Relaxed structures from a DFT study of these cases:
- an inhibitor layer of butyltrihydroxysilane (bound by Si(nBu)(OH)3 → SiC4H11O3* + H*, opening a bond of the surface) on methylated amorphous SiO2 (a model of SiOCH), with 2.8 Si-CH3 and 1.4 OH per nm²
- a full inhibitor layer of butyltrihydroxysilane (bound by Si(nBu)(OH)3 → SiC4H11O3* + H*, opening a bond of the surface) on methylated amorphous SiO2 (a model of SiOCH), with 2.8 Si-CH3 and 1.4 OH per nm²

They can include metastable forms and reference structures, such as a clean host or a free molecule. Learned potentials proposed many of the starting structures, and made any amorphous part.

A slab (C16H56O65Si32), relaxed in r2SCAN+rVV10 with the first 34 atoms held:
169
Lattice="12.0481 0 0 -0.1842 12.0409 0 0 0 32.5" pbc="T T F"
H 6.495 8.504 6
H 1.397 2.37 6.221
H 5.891 4.253 6.189
H 11.44 11.547 6.236
O 0.269 11.591 6.618
O 0.771 2.226 6.933
O 8.161 3.645 7.092
H 10.633 4.226 7.212
Si 6.606 3.958 7.436
Si 6.571 8.685 7.449
Si 0.771 0.764 7.654
O 7.192 10.182 7.744
H 2.94 4.14 7.884
Si 9.444 3.98 8.027
O 5.941 2.668 8.148
O 7.549 7.546 8.092
O 5.076 8.57 8.086
O 2.237 0.405 8.21
O 6.488 5.182 8.481
O 9.145 0.083 8.704
O 11.695 0.874 8.784
O 9.067 5.368 8.81
O 3.884 10.753 8.875
O 9.703 2.679 8.951
Si 7.654 6.183 8.968
Si 7.948 10.878 9.001
Si 3.326 0.06 9.347
Si 10.2 1.178 9.301
Si 4.285 9.267 9.312
O 8.806 9.659 9.647
O 2.968 8.441 9.835
O 6.863 11.426 10.101
O 5.329 9.28 10.562
O 2.308 11.819 10.685
Si 2.939 4.283 9.354
O 2.941 5.875 9.533
Si 5.318 2.525 9.628
O 4.468 1.158 9.651
O 4.321 3.729 9.988
O 1.738 3.565 10.192
O 7.325 6.485 10.515
Si 2.901 7.038 10.626
O 6.55 2.668 10.657
O 10.262 1.036 10.907
Si 9.252 9.513 11.212
O 10.797 9.88 11.425
O 1.538 6.891 11.456
O 4.231 7.038 11.57
O 11.694 3.091 11.676
Si 1.251 3.249 11.72
O 9.028 3.214 11.696
Si 7.141 11.561 11.707
O 9.043 7.999 11.775
Si 7.555 2.559 11.895
Si 5.047 8.409 11.923
Si 10.346 2.268 11.964
Si 7.713 7.09 11.953
O 7.823 0.994 12.14
O 8.295 10.496 12.063
Si 1.995 0.231 12.155
O 1.944 1.867 12.254
O 0.337 11.69 12.428
H 10.965 6.751 12.468
O 6.485 7.987 12.53
O 1.591 4.532 12.679
O 5.9 11.34 12.715
O 11.474 6.013 12.819
Si 1.044 6.074 12.77
Si 11.559 10.345 12.783
O 4.12 9.248 12.919
H 7.575 5.097 13.035
O 8.081 5.927 13.017
O 6.923 3.271 13.218
O 0.498 9.126 13.222
O 2.792 11.584 13.243
O 10.302 1.691 13.465
O 10.458 10.582 13.929
O 1.64 6.912 14.046
Si 3.491 10.309 13.965
Si 5.984 11.652 14.347
H 8.985 5.802 14.482
Si 1.235 8.432 14.488
O 6.079 1.211 14.63
Si 6.878 2.618 14.742
H 7.681 9.956 14.825
H 10.846 10.779 14.804
H 8.384 11.552 14.805
O 2.476 9.415 14.86
O 4.642 10.925 14.916
Si 10.019 2.176 14.985
H 7.515 7.956 15.137
C 7.504 10.989 15.114
O 8.421 2.393 15.232
O 10.865 3.528 15.255
H 10.351 4.377 15.316
H 0.632 3.744 15.416
O 9.272 5.553 15.383
H 4.963 3.892 15.537
O 0.314 8.381 15.813
O 1.487 3.812 15.888
C 5.996 3.759 15.869
H 6.482 4.734 15.904
O 10.51 1.027 15.992
O -0.071 11.171 16.089
H 3.918 6.64 16.216
H 6.499 6.992 16.201
C 7.419 7.578 16.155
H 7.425 11.04 16.202
H 0.353 10.394 16.465
H 1.194 1.994 16.571
Si 8.874 6.562 16.623
H 5.014 9.046 16.611
H 7.303 8.431 16.825
H 5.975 3.362 16.886
O 0.242 5.947 16.852
H 2.562 7.473 16.918
O 10.155 7.516 16.937
Si 11.632 0.405 16.986
Si 11.771 7.467 17.044
Si 1.334 4.787 17.201
C 3.413 6.832 17.17
O 0.802 1.455 17.279
H 8.724 2.992 17.456
H 3.63 9.598 17.531
C 4.569 9.043 17.606
H 3.711 4.765 17.797
C 2.921 5.525 17.795
O 8.525 5.639 17.899
H 9.918 10.07 17.869
C 4.325 7.627 18.103
H 8.756 11.359 18.069
H 5.274 7.096 18.236
H 0.628 2.955 18.266
O 9.171 3.097 18.301
H 5.232 9.598 18.272
O 0.722 3.908 18.451
C 9.635 10.898 18.531
C 10.76 11.937 18.615
C 0.251 8.189 18.652
H 1.337 8.203 18.764
H -0.116 9.211 18.773
H 2.712 5.703 18.858
Si 9.098 4.581 19.016
H 10.591 0.794 19.134
H 3.862 7.661 19.097
H 11.359 4.575 19.161
H 8.616 8.365 19.229
H 11.589 11.547 19.221
H 7.316 9.559 19.27
O 10.567 5.014 19.536
H 11.878 7.589 19.463
H 6.264 3.572 19.605
H 6.134 5.32 19.597
C 8.214 9.214 19.788
C 9.246 10.329 19.892
C 6.468 4.47 20.203
H 10.145 9.948 20.39
C 7.967 4.593 20.477
H 8.868 11.139 20.524
H 3.839 3.597 20.587
H 3.837 5.349 20.766
H 7.911 8.851 20.771
H 8.164 5.516 21.035
H 8.292 3.78 21.138
C 4.144 4.416 21.243
C 5.645 4.409 21.486
H 5.93 3.512 22.046
H 5.919 5.259 22.119
H 3.584 4.322 22.175
